Relaxed crystal structures

MnCr2Se4 (C2/m), relaxed in r2SCAN+rVV10:
{"group": "C2/m", "cell": {"a": 13.556, "b": 3.678, "c": 6.289, "beta": 117.28}, "sites": [["Mn", "2a", 0, 0, 0], ["Cr", "4i", 0.2551, 0, 0.2718], ["Se", "4i", 0.127, 0, 0.4623], ["Se", "4i", 0.362, 0, 0.0261]]}

Cr2TcSe4 (C2/m), relaxed in r2SCAN+rVV10:
{"group": "C2/m", "cell": {"a": 12.921, "b": 3.624, "c": 6.438, "beta": 118.63}, "sites": [["Tc", "2a", 0, 0, 0], ["Cr", "4i", 0.2603, 0, 0.2817], ["Se", "4i", 0.1192, 0, 0.4462], ["Se", "4i", 0.3684, 0, 0.0305]]}

MnMo2Te4 (C2/m), relaxed in r2SCAN+rVV10:
{"group": "C2/m", "cell": {"a": 14.73, "b": 3.879, "c": 6.532, "beta": 114.67}, "sites": [["Mn", "2a", 0, 0, 0], ["Mo", "4i", 0.2559, 0, 0.3245], ["Te", "4i", 0.1088, 0, 0.4611], ["Te", "4i", 0.3558, 0, 0.0162]]}

MnMo2Se4 (C2/m), relaxed in r2SCAN+rVV10:
{"group": "C2/m", "cell": {"a": 13.87, "b": 3.463, "c": 6.179, "beta": 113.48}, "sites": [["Mn", "2a", 0, 0, 0], ["Mo", "4i", 0.2552, 0, 0.3177], ["Se", "4i", 0.1097, 0, 0.4571], ["Se", "4i", 0.3575, 0, 0.0185]]}

MnCr2Te4 (C2/m), relaxed in r2SCAN+rVV10:
{"group": "C2/m", "cell": {"a": 14.418, "b": 4.033, "c": 6.978, "beta": 118.86}, "sites": [["Mn", "2a", 0, 0, 0], ["Cr", "4i", 0.2559, 0, 0.2688], ["Te", "4i", 0.1268, 0, 0.4591], ["Te", "4i", 0.3658, 0, 0.0312]]}

MnCr2S4 (C2/m), relaxed in r2SCAN+rVV10:
{"group": "C2/m", "cell": {"a": 12.945, "b": 3.49, "c": 5.942, "beta": 116.57}, "sites": [["Mn", "2a", 0, 0, 0], ["Cr", "4i", 0.2571, 0, 0.2738], ["S", "4i", 0.1285, 0, 0.4622], ["S", "4i", 0.3601, 0, 0.0204]]}

MnMo2S4 (C2/m), relaxed in r2SCAN+rVV10:
{"group": "C2/m", "cell": {"a": 13.195, "b": 3.29, "c": 5.918, "beta": 113.23}, "sites": [["Mn", "2a", 0, 0, 0], ["Mo", "4i", 0.2566, 0, 0.3133], ["S", "4i", 0.1114, 0, 0.4532], ["S", "4i", 0.3578, 0, 0.0178]]}
